Relaxed structures: SrMg2H6

Hydrostatic pressure was applied to SrMg2H6. The atoms and the lattice relaxed at each pressure.

SrMg2H6 (P4/mmm), relaxed in optB86b-vdW (VASP):
{"group": "P4/mmm", "cell": {"a": 3.771, "c": 8.014}, "sites": [["H", "1c", 0.5, 0.5, 0], ["H", "1d", 0.5, 0.5, 0.5], ["H", "4i", 0, 0.5, 0.2131], ["Mg", "2h", 0.5, 0.5, 0.2748], ["Sr", "1a", 0, 0, 0]]}

SrMg2H6 (P4/mmm), relaxed in MS2 (GPAW):
{"group": "P4/mmm", "cell": {"a": 3.78, "c": 7.971}, "sites": [["H", "1c", 0.5, 0.5, 0], ["H", "1d", 0.5, 0.5, 0.5], ["H", "4i", 0, 0.5, 0.2137], ["Mg", "2h", 0.5, 0.5, 0.2741], ["Sr", "1a", 0, 0, 0]]}

SrMg2H6 (P4/mmm), at 4 GPa, relaxed in r2SCAN (our DFT code):
{"group": "P4/mmm", "cell": {"a": 3.669, "c": 7.831}, "sites": [["H", "1c", 0.5, 0.5, 0], ["H", "1d", 0.5, 0.5, 0.5], ["H", "4i", 0, 0.5, 0.2147], ["Mg", "2h", 0.5, 0.5, 0.2764], ["Sr", "1a", 0, 0, 0]]}

SrMg2H6 (P4/mmm), at 4 GPa, relaxed in PBEsol (our DFT code):
{"group": "P4/mmm", "cell": {"a": 3.644, "c": 7.832}, "sites": [["H", "1c", 0.5, 0.5, 0], ["H", "1d", 0.5, 0.5, 0.5], ["H", "4i", 0, 0.5, 0.2105], ["Mg", "2h", 0.5, 0.5, 0.2757], ["Sr", "1a", 0, 0, 0]]}

SrMg2H6 (P4/mmm), at 4 GPa, relaxed in optB86b-vdW (VASP):
{"group": "P4/mmm", "cell": {"a": 3.658, "c": 7.86}, "sites": [["H", "1c", 0.5, 0.5, 0], ["H", "1d", 0.5, 0.5, 0.5], ["H", "4i", 0, 0.5, 0.2141], ["Mg", "2h", 0.5, 0.5, 0.2768], ["Sr", "1a", 0, 0, 0]]}

SrMg2H6 (P4/mmm), at 4 GPa, relaxed in N12 (VASP):
{"group": "P4/mmm", "cell": {"a": 3.631, "c": 7.722}, "sites": [["H", "1c", 0.5, 0.5, 0], ["H", "1d", 0.5, 0.5, 0.5], ["H", "4i", 0, 0.5, 0.2141], ["Mg", "2h", 0.5, 0.5, 0.2758], ["Sr", "1a", 0, 0, 0]]}

SrMg2H6 (P4/mmm), at 4 GPa, relaxed in MS2 (GPAW):
{"group": "P4/mmm", "cell": {"a": 3.669, "c": 7.822}, "sites": [["H", "1c", 0.5, 0.5, 0], ["H", "1d", 0.5, 0.5, 0.5], ["H", "4i", 0, 0.5, 0.2146], ["Mg", "2h", 0.5, 0.5, 0.2759], ["Sr", "1a", 0, 0, 0]]}

SrMg2H6 (P4/mmm), at 4 GPa, relaxed in HSE06 (our DFT code):
{"group": "P4/mmm", "cell": {"a": 3.671, "c": 7.828}, "sites": [["H", "1c", 0.5, 0.5, 0], ["H", "1d", 0.5, 0.5, 0.5], ["H", "4i", 0, 0.5, 0.214], ["Mg", "2h", 0.5, 0.5, 0.2762], ["Sr", "1a", 0, 0, 0]]}

SrMg2H6 (P4/mmm), at 8 GPa, relaxed in r2SCAN (our DFT code):
{"group": "P4/mmm", "cell": {"a": 3.584, "c": 7.71}, "sites": [["H", "1c", 0.5, 0.5, 0], ["H", "1d", 0.5, 0.5, 0.5], ["H", "4i", 0, 0.5, 0.2155], ["Mg", "2h", 0.5, 0.5, 0.2779], ["Sr", "1a", 0, 0, 0]]}

SrMg2H6 (P4/mmm), at 8 GPa, relaxed in PBEsol (our DFT code):
{"group": "P4/mmm", "cell": {"a": 3.556, "c": 7.717}, "sites": [["H", "1c", 0.5, 0.5, 0], ["H", "1d", 0.5, 0.5, 0.5], ["H", "4i", 0, 0.5, 0.2111], ["Mg", "2h", 0.5, 0.5, 0.2775], ["Sr", "1a", 0, 0, 0]]}

SrMg2H6 (P4/mmm), at 8 GPa, relaxed in optB86b-vdW (VASP):
{"group": "P4/mmm", "cell": {"a": 3.573, "c": 7.738}, "sites": [["H", "1c", 0.5, 0.5, 0], ["H", "1d", 0.5, 0.5, 0.5], ["H", "4i", 0, 0.5, 0.2146], ["Mg", "2h", 0.5, 0.5, 0.2783], ["Sr", "1a", 0, 0, 0]]}

SrMg2H6 (P4/mmm), at 8 GPa, relaxed in N12 (VASP):
{"group": "P4/mmm", "cell": {"a": 3.544, "c": 7.613}, "sites": [["H", "1c", 0.5, 0.5, 0], ["H", "1d", 0.5, 0.5, 0.5], ["H", "4i", 0, 0.5, 0.2151], ["Mg", "2h", 0.5, 0.5, 0.2779], ["Sr", "1a", 0, 0, 0]]}

SrMg2H6 (P4/mmm), at 8 GPa, relaxed in MS2 (GPAW):
{"group": "P4/mmm", "cell": {"a": 3.584, "c": 7.703}, "sites": [["H", "1c", 0.5, 0.5, 0], ["H", "1d", 0.5, 0.5, 0.5], ["H", "4i", 0, 0.5, 0.2153], ["Mg", "2h", 0.5, 0.5, 0.2775], ["Sr", "1a", 0, 0, 0]]}

SrMg2H6 (P4/mmm), at 8 GPa, relaxed in HSE06 (our DFT code):
{"group": "P4/mmm", "cell": {"a": 3.584, "c": 7.708}, "sites": [["H", "1c", 0.5, 0.5, 0], ["H", "1d", 0.5, 0.5, 0.5], ["H", "4i", 0, 0.5, 0.2145], ["Mg", "2h", 0.5, 0.5, 0.2777], ["Sr", "1a", 0, 0, 0]]}

SrMg2H6 (P4/mmm), at 12 GPa, relaxed in r2SCAN (our DFT code):
{"group": "P4/mmm", "cell": {"a": 3.514, "c": 7.609}, "sites": [["H", "1c", 0.5, 0.5, 0], ["H", "1d", 0.5, 0.5, 0.5], ["H", "4i", 0, 0.5, 0.216], ["Mg", "2h", 0.5, 0.5, 0.279], ["Sr", "1a", 0, 0, 0]]}

SrMg2H6 (P4/mmm), at 12 GPa, relaxed in PBEsol (our DFT code):
{"group": "P4/mmm", "cell": {"a": 3.485, "c": 7.622}, "sites": [["H", "1c", 0.5, 0.5, 0], ["H", "1d", 0.5, 0.5, 0.5], ["H", "4i", 0, 0.5, 0.2115], ["Mg", "2h", 0.5, 0.5, 0.2789], ["Sr", "1a", 0, 0, 0]]}

SrMg2H6 (P4/mmm), at 12 GPa, relaxed in optB86b-vdW (VASP):
{"group": "P4/mmm", "cell": {"a": 3.504, "c": 7.636}, "sites": [["H", "1c", 0.5, 0.5, 0], ["H", "1d", 0.5, 0.5, 0.5], ["H", "4i", 0, 0.5, 0.215], ["Mg", "2h", 0.5, 0.5, 0.2795], ["Sr", "1a", 0, 0, 0]]}

SrMg2H6 (P4/mmm), at 12 GPa, relaxed in N12 (VASP):
{"group": "P4/mmm", "cell": {"a": 3.474, "c": 7.526}, "sites": [["H", "1c", 0.5, 0.5, 0], ["H", "1d", 0.5, 0.5, 0.5], ["H", "4i", 0, 0.5, 0.2153], ["Mg", "2h", 0.5, 0.5, 0.2794], ["Sr", "1a", 0, 0, 0]]}

SrMg2H6 (P4/mmm), at 12 GPa, relaxed in MS2 (GPAW):
{"group": "P4/mmm", "cell": {"a": 3.514, "c": 7.604}, "sites": [["H", "1c", 0.5, 0.5, 0], ["H", "1d", 0.5, 0.5, 0.5], ["H", "4i", 0, 0.5, 0.2159], ["Mg", "2h", 0.5, 0.5, 0.2789], ["Sr", "1a", 0, 0, 0]]}

SrMg2H6 (P4/mmm), at 12 GPa, relaxed in HSE06 (our DFT code):
{"group": "P4/mmm", "cell": {"a": 3.514, "c": 7.609}, "sites": [["H", "1c", 0.5, 0.5, 0], ["H", "1d", 0.5, 0.5, 0.5], ["H", "4i", 0, 0.5, 0.2149], ["Mg", "2h", 0.5, 0.5, 0.2789], ["Sr", "1a", 0, 0, 0]]}

SrMg2H6 (P4/mmm), at 16 GPa, relaxed in r2SCAN (our DFT code):
{"group": "P4/mmm", "cell": {"a": 3.456, "c": 7.522}, "sites": [["H", "1c", 0.5, 0.5, 0], ["H", "1d", 0.5, 0.5, 0.5], ["H", "4i", 0, 0.5, 0.2164], ["Mg", "2h", 0.5, 0.5, 0.28], ["Sr", "1a", 0, 0, 0]]}

SrMg2H6 (P4/mmm), at 16 GPa, relaxed in PBEsol (our DFT code):
{"group": "P4/mmm", "cell": {"a": 3.426, "c": 7.541}, "sites": [["H", "1c", 0.5, 0.5, 0], ["H", "1d", 0.5, 0.5, 0.5], ["H", "4i", 0, 0.5, 0.2117], ["Mg", "2h", 0.5, 0.5, 0.2801], ["Sr", "1a", 0, 0, 0]]}

SrMg2H6 (P4/mmm), at 16 GPa, relaxed in optB86b-vdW (VASP):
{"group": "P4/mmm", "cell": {"a": 3.445, "c": 7.55}, "sites": [["H", "1c", 0.5, 0.5, 0], ["H", "1d", 0.5, 0.5, 0.5], ["H", "4i", 0, 0.5, 0.2153], ["Mg", "2h", 0.5, 0.5, 0.2805], ["Sr", "1a", 0, 0, 0]]}

SrMg2H6 (P4/mmm), at 16 GPa, relaxed in N12 (VASP):
{"group": "P4/mmm", "cell": {"a": 3.417, "c": 7.443}, "sites": [["H", "1c", 0.5, 0.5, 0], ["H", "1d", 0.5, 0.5, 0.5], ["H", "4i", 0, 0.5, 0.2156], ["Mg", "2h", 0.5, 0.5, 0.2802], ["Sr", "1a", 0, 0, 0]]}

SrMg2H6 (P4/mmm), at 16 GPa, relaxed in MS2 (GPAW):
{"group": "P4/mmm", "cell": {"a": 3.456, "c": 7.52}, "sites": [["H", "1c", 0.5, 0.5, 0], ["H", "1d", 0.5, 0.5, 0.5], ["H", "4i", 0, 0.5, 0.2163], ["Mg", "2h", 0.5, 0.5, 0.28], ["Sr", "1a", 0, 0, 0]]}

SrMg2H6 (P4/mmm), at 16 GPa, relaxed in HSE06 (our DFT code):
{"group": "P4/mmm", "cell": {"a": 3.455, "c": 7.524}, "sites": [["H", "1c", 0.5, 0.5, 0], ["H", "1d", 0.5, 0.5, 0.5], ["H", "4i", 0, 0.5, 0.2152], ["Mg", "2h", 0.5, 0.5, 0.2799], ["Sr", "1a", 0, 0, 0]]}
